Relaxed structures from a DFT study of an adlayer of atomic I on Co/Si-terminated CoSi(100)

They can include metastable forms and reference structures, such as a clean host or a free molecule. Learned potentials proposed many of the starting structures, and made any amorphous part.

A slab (Co48ISi48), relaxed in rev-vdW-DF2 with the first 48 atoms held:
97
Lattice="12.4992 0 0 -3.1248 9.3744 0 0 0 22.5" pbc="T T F"
Co 0 2.219 6
Co 6.25 2.219 6
Co 3.125 5.344 6
Co 9.374 5.344 6
Co 0 8.469 6
Co 6.25 8.469 6
Si 0.983 0 6.055
Si 7.232 0 6.055
Si 4.107 3.125 6.055
Si 10.357 3.125 6.055
Si 0.983 6.25 6.055
Si 7.232 6.25 6.055
Si 4.687 0.58 6.874
Si 10.937 0.58 6.874
Co 2.468 1.562 6.929
Co 8.718 1.562 6.929
Si 1.562 3.704 6.874
Si 7.812 3.704 6.874
Co -0.657 4.687 6.929
Co 5.593 4.687 6.929
Si -1.562 6.829 6.874
Si 4.687 6.829 6.874
Co 2.468 7.812 6.929
Co 8.718 7.812 6.929
Co 4.687 2.468 8.21
Co 10.937 2.468 8.21
Co 1.562 5.593 8.21
Co 7.812 5.593 8.21
Co -1.562 8.718 8.21
Co 4.687 8.718 8.21
Si 0.58 1.562 8.264
Si 6.829 1.562 8.264
Si 3.704 4.687 8.264
Si 9.954 4.687 8.264
Si 0.58 7.812 8.264
Si 6.829 7.812 8.264
Co 5.344 0 9.139
Co 11.594 0 9.139
Si 3.125 0.983 9.084
Si 9.374 0.983 9.084
Co 2.219 3.125 9.139
Co 8.469 3.125 9.139
Si 0 4.107 9.084
Si 6.25 4.107 9.084
Co -0.906 6.25 9.139
Co 5.344 6.25 9.139
Si 3.125 7.232 9.084
Si 9.374 7.232 9.084
Co 0.013 2.216 10.421
Co 6.266 2.216 10.426
Co 3.138 5.338 10.424
Co 9.385 5.343 10.428
Co 0.013 8.472 10.426
Co 6.261 8.466 10.427
Si 4.11 3.124 10.486
Si 10.359 3.123 10.495
Si 0.984 6.246 10.482
Si 7.231 6.249 10.493
Si -2.138 9.373 10.493
Si 4.11 9.373 10.495
Si 4.699 0.569 11.304
Si 10.943 0.574 11.303
Co 8.744 1.538 11.313
Co 2.486 1.551 11.331
Si 1.572 3.685 11.325
Si 7.819 3.696 11.306
Co -0.651 4.664 11.305
Co 5.608 4.659 11.31
Si -1.554 6.822 11.304
Si 4.691 6.816 11.304
Co 2.481 7.785 11.303
Co 8.734 7.788 11.311
Co 4.74 2.488 12.603
Co 11.003 2.506 12.626
Co 1.59 5.601 12.585
Co 7.853 5.616 12.613
Co -1.514 8.735 12.616
Co 4.731 8.735 12.613
Si 0.606 1.532 12.799
Si 6.863 1.544 12.839
Si 3.715 4.644 12.832
Si 9.976 4.677 12.845
Si 6.852 7.791 12.845
Si 0.618 7.786 12.852
Co 8.461 3.074 13.411
Co -0.909 6.197 13.413
Co 5.322 6.19 13.408
Co 2.223 9.317 13.402
Co 8.459 9.325 13.405
Si 3.242 0.926 13.484
Si 9.477 0.951 13.472
Co 2.228 3.01 13.496
Si 0.077 4.088 13.507
Si 6.342 4.068 13.47
Si 3.206 7.177 13.463
Si 9.467 7.196 13.467
I 1.336 3.434 15.873

A slab (Co48I2Si48), relaxed in rev-vdW-DF2 with the first 48 atoms held:
98
Lattice="12.4992 0 0 -3.1248 9.3744 0 0 0 22.5" pbc="T T F"
Co 0 2.219 6
Co 6.25 2.219 6
Co 3.125 5.344 6
Co 9.374 5.344 6
Co 0 8.469 6
Co 6.25 8.469 6
Si 0.983 0 6.055
Si 7.232 0 6.055
Si 4.107 3.125 6.055
Si 10.357 3.125 6.055
Si 0.983 6.25 6.055
Si 7.232 6.25 6.055
Si 4.687 0.58 6.874
Si 10.937 0.58 6.874
Co 2.468 1.562 6.929
Co 8.718 1.562 6.929
Si 1.562 3.704 6.874
Si 7.812 3.704 6.874
Co -0.657 4.687 6.929
Co 5.593 4.687 6.929
Si -1.562 6.829 6.874
Si 4.687 6.829 6.874
Co 2.468 7.812 6.929
Co 8.718 7.812 6.929
Co 4.687 2.468 8.21
Co 10.937 2.468 8.21
Co 1.562 5.593 8.21
Co 7.812 5.593 8.21
Co -1.562 8.718 8.21
Co 4.687 8.718 8.21
Si 0.58 1.562 8.264
Si 6.829 1.562 8.264
Si 3.704 4.687 8.264
Si 9.954 4.687 8.264
Si 0.58 7.812 8.264
Si 6.829 7.812 8.264
Co 5.344 0 9.139
Co 11.594 0 9.139
Si 3.125 0.983 9.084
Si 9.374 0.983 9.084
Co 2.219 3.125 9.139
Co 8.469 3.125 9.139
Si 0 4.107 9.084
Si 6.25 4.107 9.084
Co -0.906 6.25 9.139
Co 5.344 6.25 9.139
Si 3.125 7.232 9.084
Si 9.374 7.232 9.084
Co 0.012 2.223 10.426
Co 6.261 2.223 10.426
Co 3.142 5.34 10.421
Co 9.391 5.34 10.421
Co 0.012 8.465 10.425
Co 6.261 8.465 10.425
Si 4.113 3.124 10.495
Si 10.363 3.124 10.495
Si 0.986 6.248 10.488
Si 7.236 6.248 10.488
Si -2.143 9.37 10.482
Si 4.107 9.37 10.482
Si 4.692 0.568 11.304
Si 10.942 0.568 11.304
Co 2.48 1.535 11.302
Co 8.73 1.535 11.302
Si 1.573 3.695 11.304
Si 7.822 3.695 11.304
Co -0.63 4.678 11.335
Co 5.619 4.678 11.335
Si -1.554 6.81 11.326
Si 4.695 6.81 11.326
Co 2.472 7.785 11.303
Co 8.722 7.785 11.303
Co 4.732 2.478 12.615
Co 10.981 2.478 12.615
Co 1.633 5.625 12.615
Co 7.882 5.625 12.615
Co -1.54 8.726 12.586
Co 4.709 8.726 12.586
Si 3.734 4.653 12.801
Si 9.984 4.653 12.801
Si 0.582 7.774 12.838
Si 6.832 7.774 12.838
Si 0.61 1.533 12.856
Si 6.859 1.533 12.856
Co 2.218 3.067 13.4
Co 8.467 3.067 13.4
Co 2.199 9.313 13.414
Co 8.449 9.313 13.414
Si 3.202 0.926 13.457
Si 9.452 0.926 13.457
Si 0.12 4.053 13.486
Si 6.369 4.053 13.486
Co -0.899 6.133 13.498
Co 5.35 6.133 13.498
Si 3.194 7.208 13.505
Si 9.444 7.208 13.505
I -1.802 6.562 15.869
I 4.447 6.561 15.869

A slab (Co48I2Si48), relaxed in rev-vdW-DF2 with the first 48 atoms held:
98
Lattice="12.4992 0 0 -3.1248 9.3744 0 0 0 22.5" pbc="T T F"
Co 0 2.219 6
Co 6.25 2.219 6
Co 3.125 5.344 6
Co 9.374 5.344 6
Co 0 8.469 6
Co 6.25 8.469 6
Si 0.983 0 6.055
Si 7.232 0 6.055
Si 4.107 3.125 6.055
Si 10.357 3.125 6.055
Si 0.983 6.25 6.055
Si 7.232 6.25 6.055
Si 4.687 0.58 6.874
Si 10.937 0.58 6.874
Co 2.468 1.562 6.929
Co 8.718 1.562 6.929
Si 1.562 3.704 6.874
Si 7.812 3.704 6.874
Co -0.657 4.687 6.929
Co 5.593 4.687 6.929
Si -1.562 6.829 6.874
Si 4.687 6.829 6.874
Co 2.468 7.812 6.929
Co 8.718 7.812 6.929
Co 4.687 2.468 8.21
Co 10.937 2.468 8.21
Co 1.562 5.593 8.21
Co 7.812 5.593 8.21
Co -1.562 8.718 8.21
Co 4.687 8.718 8.21
Si 0.58 1.562 8.264
Si 6.829 1.562 8.264
Si 3.704 4.687 8.264
Si 9.954 4.687 8.264
Si 0.58 7.812 8.264
Si 6.829 7.812 8.264
Co 5.344 0 9.139
Co 11.594 0 9.139
Si 3.125 0.983 9.084
Si 9.374 0.983 9.084
Co 2.219 3.125 9.139
Co 8.469 3.125 9.139
Si 0 4.107 9.084
Si 6.25 4.107 9.084
Co -0.906 6.25 9.139
Co 5.344 6.25 9.139
Si 3.125 7.232 9.084
Si 9.374 7.232 9.084
Co 0.01 2.218 10.425
Co 6.265 2.212 10.421
Co 3.139 5.341 10.431
Co 9.386 5.34 10.428
Co 0.011 8.473 10.425
Co 6.266 8.463 10.421
Si 0.988 0.001 10.494
Si 4.107 3.115 10.485
Si 10.357 3.125 10.494
Si 0.99 6.245 10.485
Si 7.234 6.245 10.494
Si 4.108 9.368 10.487
Si 4.71 0.56 11.317
Si 10.94 0.569 11.3
Co 2.484 1.544 11.342
Co 8.733 1.531 11.308
Si 1.58 3.695 11.33
Si 7.819 3.689 11.303
Co 5.61 4.65 11.306
Co -0.641 4.667 11.309
Si -1.558 6.825 11.302
Si 4.702 6.805 11.301
Co 2.488 7.785 11.331
Co 8.738 7.786 11.311
Co 4.719 2.483 12.591
Co 10.981 2.495 12.616
Co 1.602 5.638 12.609
Co 7.856 5.608 12.613
Co 4.73 8.716 12.588
Co -1.508 8.753 12.622
Si 0.59 1.546 12.789
Si 6.836 1.523 12.831
Si 3.708 4.648 12.831
Si 9.979 4.668 12.848
Si 0.594 7.795 12.79
Si 6.851 7.786 12.842
Co 8.452 3.058 13.408
Co -0.917 6.203 13.41
Co 5.341 6.173 13.405
Co 8.455 9.322 13.403
Si 3.252 0.93 13.539
Si 9.464 0.93 13.46
Co 2.189 3.054 13.492
Si 6.339 4.043 13.457
Si 0.092 4.093 13.462
Si 3.244 7.162 13.53
Si 9.474 7.201 13.465
Co 2.223 9.287 13.461
I 2.437 1.995 15.879
I 2.496 8.329 15.876

A slab (Co48I2Si48), relaxed in rev-vdW-DF2 with the first 48 atoms held:
98
Lattice="12.4992 0 0 -3.1248 9.3744 0 0 0 22.5" pbc="T T F"
Co 0 2.219 6
Co 6.25 2.219 6
Co 3.125 5.344 6
Co 9.374 5.344 6
Co 0 8.469 6
Co 6.25 8.469 6
Si 0.983 0 6.055
Si 7.232 0 6.055
Si 4.107 3.125 6.055
Si 10.357 3.125 6.055
Si 0.983 6.25 6.055
Si 7.232 6.25 6.055
Si 4.687 0.58 6.874
Si 10.937 0.58 6.874
Co 2.468 1.562 6.929
Co 8.718 1.562 6.929
Si 1.562 3.704 6.874
Si 7.812 3.704 6.874
Co -0.657 4.687 6.929
Co 5.593 4.687 6.929
Si -1.562 6.829 6.874
Si 4.687 6.829 6.874
Co 2.468 7.812 6.929
Co 8.718 7.812 6.929
Co 4.687 2.468 8.21
Co 10.937 2.468 8.21
Co 1.562 5.593 8.21
Co 7.812 5.593 8.21
Co -1.562 8.718 8.21
Co 4.687 8.718 8.21
Si 0.58 1.562 8.264
Si 6.829 1.562 8.264
Si 3.704 4.687 8.264
Si 9.954 4.687 8.264
Si 0.58 7.812 8.264
Si 6.829 7.812 8.264
Co 5.344 0 9.139
Co 11.594 0 9.139
Si 3.125 0.983 9.084
Si 9.374 0.983 9.084
Co 2.219 3.125 9.139
Co 8.469 3.125 9.139
Si 0 4.107 9.084
Si 6.25 4.107 9.084
Co -0.906 6.25 9.139
Co 5.344 6.25 9.139
Si 3.125 7.232 9.084
Si 9.374 7.232 9.084
Co 0.013 2.222 10.421
Co 6.265 2.216 10.427
Co 3.14 5.337 10.425
Co 9.384 5.342 10.421
Co 0.016 8.471 10.422
Co 6.26 8.466 10.429
Si 4.111 3.124 10.489
Si 10.362 3.123 10.496
Si 0.984 6.244 10.479
Si 7.232 6.248 10.496
Si -2.137 9.371 10.48
Si 4.109 9.373 10.495
Si 4.697 0.564 11.305
Si 10.944 0.576 11.302
Co 2.483 1.547 11.323
Co 8.743 1.539 11.312
Si 1.575 3.681 11.331
Si 7.818 3.699 11.305
Co -0.649 4.673 11.325
Co 5.615 4.66 11.312
Si -1.553 6.81 11.323
Si 4.691 6.816 11.306
Co 2.481 7.781 11.302
Co 8.723 7.789 11.306
Co 4.738 2.481 12.602
Co 11.009 2.501 12.633
Co 1.591 5.599 12.584
Co 7.872 5.631 12.626
Co -1.533 8.721 12.582
Co 4.726 8.736 12.614
Si 0.614 1.524 12.805
Si 6.857 1.54 12.843
Si 3.715 4.643 12.835
Si 9.975 4.666 12.803
Si 0.598 7.763 12.838
Si 6.845 7.796 12.85
Co 8.458 3.076 13.407
Co 5.32 6.188 13.412
Co 2.209 9.305 13.405
Co 8.463 9.322 13.406
Si 3.227 0.903 13.476
Si 9.475 0.951 13.465
Co 2.243 2.997 13.493
Si 0.103 4.07 13.545
Si 6.347 4.07 13.469
Co -0.892 6.142 13.486
Si 3.203 7.171 13.462
Si 9.456 7.21 13.51
I 1.368 3.314 15.889
I -1.78 6.562 15.867

A slab (Co48I3Si48), relaxed in rev-vdW-DF2 with the first 48 atoms held:
99
Lattice="12.4992 0 0 -3.1248 9.3744 0 0 0 22.5" pbc="T T F"
Co 0 2.219 6
Co 6.25 2.219 6
Co 3.125 5.344 6
Co 9.374 5.344 6
Co 0 8.469 6
Co 6.25 8.469 6
Si 0.983 0 6.055
Si 7.232 0 6.055
Si 4.107 3.125 6.055
Si 10.357 3.125 6.055
Si 0.983 6.25 6.055
Si 7.232 6.25 6.055
Si 4.687 0.58 6.874
Si 10.937 0.58 6.874
Co 2.468 1.562 6.929
Co 8.718 1.562 6.929
Si 1.562 3.704 6.874
Si 7.812 3.704 6.874
Co -0.657 4.687 6.929
Co 5.593 4.687 6.929
Si -1.562 6.829 6.874
Si 4.687 6.829 6.874
Co 2.468 7.812 6.929
Co 8.718 7.812 6.929
Co 4.687 2.468 8.21
Co 10.937 2.468 8.21
Co 1.562 5.593 8.21
Co 7.812 5.593 8.21
Co -1.562 8.718 8.21
Co 4.687 8.718 8.21
Si 0.58 1.562 8.264
Si 6.829 1.562 8.264
Si 3.704 4.687 8.264
Si 9.954 4.687 8.264
Si 0.58 7.812 8.264
Si 6.829 7.812 8.264
Co 5.344 0 9.139
Co 11.594 0 9.139
Si 3.125 0.983 9.084
Si 9.374 0.983 9.084
Co 2.219 3.125 9.139
Co 8.469 3.125 9.139
Si 0 4.107 9.084
Si 6.25 4.107 9.084
Co -0.906 6.25 9.139
Co 5.344 6.25 9.139
Si 3.125 7.232 9.084
Si 9.374 7.232 9.084
Co 0.017 2.224 10.426
Co 6.262 2.222 10.421
Co 3.138 5.34 10.421
Co 9.39 5.336 10.42
Co 0.011 8.463 10.426
Co 6.264 8.473 10.423
Si 4.115 3.122 10.499
Si 10.364 3.124 10.488
Si 0.984 6.248 10.49
Si 7.235 6.245 10.48
Si -2.14 9.371 10.485
Si 4.11 9.371 10.481
Si 4.691 0.57 11.303
Si 10.948 0.565 11.305
Co 2.491 1.536 11.304
Co 8.731 1.549 11.323
Si 1.574 3.694 11.307
Si 7.821 3.683 11.33
Co -0.635 4.673 11.337
Co 5.609 4.675 11.329
Si -1.558 6.805 11.326
Si 4.695 6.81 11.323
Co 2.472 7.785 11.303
Co 8.721 7.785 11.296
Co 4.756 2.494 12.633
Co 10.989 2.473 12.603
Co 1.624 5.626 12.618
Co 7.855 5.61 12.592
Co -1.544 8.718 12.588
Co 4.711 8.72 12.584
Si 6.859 1.519 12.814
Si 9.957 4.63 12.795
Si 3.729 4.662 12.805
Si 0.579 7.77 12.844
Si 6.84 7.767 12.845
Si 0.615 1.53 12.854
Co 2.219 3.068 13.403
Co 2.198 9.313 13.406
Co 8.46 9.304 13.412
Si 3.21 0.93 13.459
Si 9.47 0.901 13.471
Co 8.49 2.999 13.497
Si 0.119 4.045 13.486
Si 6.355 4.071 13.547
Co -0.915 6.12 13.499
Co 5.354 6.138 13.49
Si 3.198 7.206 13.508
Si 9.425 7.184 13.498
I 7.621 3.3 15.889
I -1.799 6.577 15.865
I 4.459 6.559 15.867

A slab (Co48I3Si48), relaxed in rev-vdW-DF2 with the first 48 atoms held:
99
Lattice="12.4992 0 0 -3.1248 9.3744 0 0 0 22.5" pbc="T T F"
Co 0 2.219 6
Co 6.25 2.219 6
Co 3.125 5.344 6
Co 9.374 5.344 6
Co 0 8.469 6
Co 6.25 8.469 6
Si 0.983 0 6.055
Si 7.232 0 6.055
Si 4.107 3.125 6.055
Si 10.357 3.125 6.055
Si 0.983 6.25 6.055
Si 7.232 6.25 6.055
Si 4.687 0.58 6.874
Si 10.937 0.58 6.874
Co 2.468 1.562 6.929
Co 8.718 1.562 6.929
Si 1.562 3.704 6.874
Si 7.812 3.704 6.874
Co -0.657 4.687 6.929
Co 5.593 4.687 6.929
Si -1.562 6.829 6.874
Si 4.687 6.829 6.874
Co 2.468 7.812 6.929
Co 8.718 7.812 6.929
Co 4.687 2.468 8.21
Co 10.937 2.468 8.21
Co 1.562 5.593 8.21
Co 7.812 5.593 8.21
Co -1.562 8.718 8.21
Co 4.687 8.718 8.21
Si 0.58 1.562 8.264
Si 6.829 1.562 8.264
Si 3.704 4.687 8.264
Si 9.954 4.687 8.264
Si 0.58 7.812 8.264
Si 6.829 7.812 8.264
Co 5.344 0 9.139
Co 11.594 0 9.139
Si 3.125 0.983 9.084
Si 9.374 0.983 9.084
Co 2.219 3.125 9.139
Co 8.469 3.125 9.139
Si 0 4.107 9.084
Si 6.25 4.107 9.084
Co -0.906 6.25 9.139
Co 5.344 6.25 9.139
Si 3.125 7.232 9.084
Si 9.374 7.232 9.084
Co 0.012 2.216 10.422
Co 6.268 2.217 10.43
Co 3.139 5.346 10.421
Co 9.39 5.339 10.421
Co 0.011 8.473 10.423
Co 6.264 8.462 10.422
Si 0.986 0 10.495
Si 4.116 3.12 10.48
Si 10.36 3.119 10.498
Si 0.989 6.25 10.479
Si 7.231 6.242 10.489
Si 4.109 9.365 10.488
Si 4.707 0.567 11.33
Si 10.944 0.567 11.304
Co 8.745 1.525 11.308
Co 2.481 1.556 11.329
Si 1.566 3.688 11.325
Si 7.827 3.679 11.305
Co -0.649 4.662 11.305
Co 5.611 4.655 11.333
Si -1.558 6.819 11.3
Si 4.706 6.805 11.32
Co 2.482 7.794 11.332
Co 8.732 7.78 11.307
Co 4.731 2.504 12.599
Co 11.002 2.497 12.628
Co 1.598 5.614 12.582
Co 7.851 5.591 12.59
Co -1.516 8.739 12.618
Co 4.715 8.727 12.593
Si 0.606 1.532 12.818
Si 6.837 1.521 12.83
Si 3.699 4.647 12.785
Si 0.597 7.785 12.794
Si 6.829 7.771 12.838
Si 9.971 4.667 12.851
Co 8.464 3.047 13.407
Co -0.913 6.194 13.408
Co 8.451 9.306 13.403
Si 3.234 0.948 13.482
Si 9.47 0.921 13.458
Co 2.228 3.018 13.5
Si 6.363 4.033 13.534
Si 0.088 4.094 13.509
Co 5.335 6.151 13.459
Si 3.233 7.158 13.537
Si 9.463 7.178 13.455
Co 2.2 9.292 13.487
I 1.365 3.451 15.877
I 5.632 5.211 15.876
I 2.432 8.249 15.877

A slab (Co48I3Si48), relaxed in rev-vdW-DF2 with the first 48 atoms held:
99
Lattice="12.4992 0 0 -3.1248 9.3744 0 0 0 22.5" pbc="T T F"
Co 0 2.219 6
Co 6.25 2.219 6
Co 3.125 5.344 6
Co 9.374 5.344 6
Co 0 8.469 6
Co 6.25 8.469 6
Si 0.983 0 6.055
Si 7.232 0 6.055
Si 4.107 3.125 6.055
Si 10.357 3.125 6.055
Si 0.983 6.25 6.055
Si 7.232 6.25 6.055
Si 4.687 0.58 6.874
Si 10.937 0.58 6.874
Co 2.468 1.562 6.929
Co 8.718 1.562 6.929
Si 1.562 3.704 6.874
Si 7.812 3.704 6.874
Co -0.657 4.687 6.929
Co 5.593 4.687 6.929
Si -1.562 6.829 6.874
Si 4.687 6.829 6.874
Co 2.468 7.812 6.929
Co 8.718 7.812 6.929
Co 4.687 2.468 8.21
Co 10.937 2.468 8.21
Co 1.562 5.593 8.21
Co 7.812 5.593 8.21
Co -1.562 8.718 8.21
Co 4.687 8.718 8.21
Si 0.58 1.562 8.264
Si 6.829 1.562 8.264
Si 3.704 4.687 8.264
Si 9.954 4.687 8.264
Si 0.58 7.812 8.264
Si 6.829 7.812 8.264
Co 5.344 0 9.139
Co 11.594 0 9.139
Si 3.125 0.983 9.084
Si 9.374 0.983 9.084
Co 2.219 3.125 9.139
Co 8.469 3.125 9.139
Si 0 4.107 9.084
Si 6.25 4.107 9.084
Co -0.906 6.25 9.139
Co 5.344 6.25 9.139
Si 3.125 7.232 9.084
Si 9.374 7.232 9.084
Co 0.014 2.216 10.427
Co 6.265 2.221 10.416
Co 3.135 5.348 10.42
Co 9.389 5.337 10.426
Co 0.011 8.466 10.421
Co 6.268 8.471 10.422
Si 4.114 3.121 10.482
Si 10.359 3.124 10.49
Si 0.986 6.248 10.497
Si 7.235 6.245 10.482
Si -2.139 9.372 10.499
Si 4.113 9.368 10.477
Si 4.693 0.563 11.323
Si 10.947 0.562 11.307
Co 2.482 1.541 11.308
Co 8.731 1.542 11.325
Si 1.569 3.699 11.305
Si 7.822 3.676 11.331
Co -0.634 4.66 11.311
Co 5.6 4.671 11.316
Si -1.559 6.818 11.306
Si 4.7 6.806 11.329
Co 2.474 7.799 11.326
Co 8.739 7.781 11.305
Co 4.736 2.487 12.592
Co 10.981 2.481 12.604
Co 1.628 5.626 12.631
Co 7.838 5.59 12.584
Co -1.501 8.749 12.626
Co 4.719 8.715 12.581
Si 6.838 1.503 12.792
Si 9.962 4.639 12.842
Si 3.732 4.656 12.806
Si 0.598 7.785 12.813
Si 6.849 7.76 12.843
Si 0.603 1.544 12.851
Co 2.212 3.075 13.412
Co -0.93 6.189 13.408
Co 8.459 9.303 13.407
Si 9.476 0.893 13.476
Si 3.214 0.968 13.516
Co 8.479 2.982 13.494
Si 6.337 4.039 13.535
Si 0.095 4.07 13.464
Co 5.371 6.124 13.487
Si 3.227 7.192 13.547
Si 9.46 7.173 13.463
Co 2.232 9.269 13.486
I 4.476 0.277 15.866
I 7.658 3.334 15.889
I 4.488 6.446 15.881

A slab (Co48I3Si48), relaxed in rev-vdW-DF2 with the first 48 atoms held:
99
Lattice="12.4992 0 0 -3.1248 9.3744 0 0 0 22.5" pbc="T T F"
Co 0 2.219 6
Co 6.25 2.219 6
Co 3.125 5.344 6
Co 9.374 5.344 6
Co 0 8.469 6
Co 6.25 8.469 6
Si 0.983 0 6.055
Si 7.232 0 6.055
Si 4.107 3.125 6.055
Si 10.357 3.125 6.055
Si 0.983 6.25 6.055
Si 7.232 6.25 6.055
Si 4.687 0.58 6.874
Si 10.937 0.58 6.874
Co 2.468 1.562 6.929
Co 8.718 1.562 6.929
Si 1.562 3.704 6.874
Si 7.812 3.704 6.874
Co -0.657 4.687 6.929
Co 5.593 4.687 6.929
Si -1.562 6.829 6.874
Si 4.687 6.829 6.874
Co 2.468 7.812 6.929
Co 8.718 7.812 6.929
Co 4.687 2.468 8.21
Co 10.937 2.468 8.21
Co 1.562 5.593 8.21
Co 7.812 5.593 8.21
Co -1.562 8.718 8.21
Co 4.687 8.718 8.21
Si 0.58 1.562 8.264
Si 6.829 1.562 8.264
Si 3.704 4.687 8.264
Si 9.954 4.687 8.264
Si 0.58 7.812 8.264
Si 6.829 7.812 8.264
Co 5.344 0 9.139
Co 11.594 0 9.139
Si 3.125 0.983 9.084
Si 9.374 0.983 9.084
Co 2.219 3.125 9.139
Co 8.469 3.125 9.139
Si 0 4.107 9.084
Si 6.25 4.107 9.084
Co -0.906 6.25 9.139
Co 5.344 6.25 9.139
Si 3.125 7.232 9.084
Si 9.374 7.232 9.084
Co 0.012 2.222 10.427
Co 6.262 2.217 10.432
Co 3.141 5.348 10.425
Co 9.394 5.338 10.415
Co 0.012 8.466 10.421
Co 6.264 8.462 10.421
Si 4.116 3.121 10.489
Si 10.361 3.121 10.495
Si 7.235 6.241 10.488
Si 0.99 6.252 10.487
Si -2.14 9.373 10.482
Si 4.104 9.364 10.487
Si 4.701 0.565 11.332
Si 10.945 0.564 11.303
Co 2.48 1.542 11.301
Co 8.733 1.523 11.304
Si 1.57 3.696 11.304
Si 7.826 3.681 11.301
Co -0.637 4.676 11.33
Co 5.623 4.661 11.337
Si -1.559 6.808 11.321
Si 4.71 6.808 11.319
Co 2.481 7.788 11.343
Co 8.722 7.782 11.301
Co 4.723 2.507 12.611
Co 10.982 2.475 12.614
Co 1.621 5.621 12.61
Co 7.874 5.603 12.596
Co -1.538 8.73 12.585
Co 4.714 8.73 12.592
Si 6.827 1.522 12.839
Si 9.977 4.647 12.811
Si 3.722 4.667 12.794
Si 0.571 7.77 12.785
Si 6.83 7.777 12.835
Si 0.611 1.533 12.859
Co 8.466 3.047 13.4
Co 2.213 3.07 13.407
Co 8.456 9.304 13.413
Si 3.201 0.948 13.454
Si 9.459 0.916 13.45
Si 6.376 4.039 13.537
Si 0.113 4.057 13.481
Co -0.903 6.136 13.491
Co 5.348 6.16 13.464
Si 3.246 7.176 13.542
Si 9.442 7.192 13.498
Co 2.175 9.293 13.487
I 5.628 5.215 15.879
I -1.796 6.572 15.861
I 2.448 8.254 15.877

A slab (Co48I4Si48), relaxed in rev-vdW-DF2 with the first 48 atoms held:
100
Lattice="12.4992 0 0 -3.1248 9.3744 0 0 0 22.5" pbc="T T F"
Co 0 2.219 6
Co 6.25 2.219 6
Co 3.125 5.344 6
Co 9.374 5.344 6
Co 0 8.469 6
Co 6.25 8.469 6
Si 0.983 0 6.055
Si 7.232 0 6.055
Si 4.107 3.125 6.055
Si 10.357 3.125 6.055
Si 0.983 6.25 6.055
Si 7.232 6.25 6.055
Si 4.687 0.58 6.874
Si 10.937 0.58 6.874
Co 2.468 1.562 6.929
Co 8.718 1.562 6.929
Si 1.562 3.704 6.874
Si 7.812 3.704 6.874
Co -0.657 4.687 6.929
Co 5.593 4.687 6.929
Si -1.562 6.829 6.874
Si 4.687 6.829 6.874
Co 2.468 7.812 6.929
Co 8.718 7.812 6.929
Co 4.687 2.468 8.21
Co 10.937 2.468 8.21
Co 1.562 5.593 8.21
Co 7.812 5.593 8.21
Co -1.562 8.718 8.21
Co 4.687 8.718 8.21
Si 0.58 1.562 8.264
Si 6.829 1.562 8.264
Si 3.704 4.687 8.264
Si 9.954 4.687 8.264
Si 0.58 7.812 8.264
Si 6.829 7.812 8.264
Co 5.344 0 9.139
Co 11.594 0 9.139
Si 3.125 0.983 9.084
Si 9.374 0.983 9.084
Co 2.219 3.125 9.139
Co 8.469 3.125 9.139
Si 0 4.107 9.084
Si 6.25 4.107 9.084
Co -0.906 6.25 9.139
Co 5.344 6.25 9.139
Si 3.125 7.232 9.084
Si 9.374 7.232 9.084
Co 0.014 2.215 10.421
Co 6.268 2.22 10.418
Co 3.138 5.348 10.415
Co 9.387 5.337 10.427
Co 0.011 8.474 10.42
Co 6.267 8.471 10.424
Si 4.114 3.119 10.479
Si 10.361 3.123 10.493
Si 0.987 6.247 10.483
Si 7.233 6.245 10.484
Si -2.136 9.372 10.499
Si 4.114 9.368 10.48
Si 4.697 0.559 11.328
Si 10.947 0.563 11.308
Co 8.741 1.543 11.33
Co 2.484 1.552 11.33
Si 1.567 3.688 11.323
Si 7.822 3.675 11.331
Co -0.645 4.66 11.307
Co 5.597 4.666 11.319
Si -1.559 6.818 11.306
Si 4.697 6.8 11.329
Co 2.473 7.798 11.318
Co 8.738 7.78 11.303
Co 4.737 2.48 12.593
Co 11 2.493 12.617
Co 1.605 5.61 12.594
Co 7.833 5.588 12.585
Co -1.498 8.742 12.631
Co 4.716 8.706 12.582
Si 0.602 1.529 12.813
Si 6.841 1.498 12.795
Si 3.708 4.635 12.793
Si 9.957 4.643 12.848
Si 0.604 7.775 12.817
Si 6.844 7.755 12.846
Co -0.927 6.188 13.411
Co 8.456 9.301 13.405
Si 3.232 0.946 13.549
Si 9.482 0.893 13.48
Co 2.228 3.019 13.491
Co 8.477 2.978 13.496
Si 6.335 4.031 13.534
Si 0.081 4.088 13.513
Co 5.357 6.11 13.487
Si 3.211 7.164 13.537
Si 9.457 7.172 13.461
Co 2.244 9.254 13.486
I 4.498 0.177 15.878
I 7.644 3.319 15.887
I 1.341 3.395 15.867
I 4.528 6.465 15.881
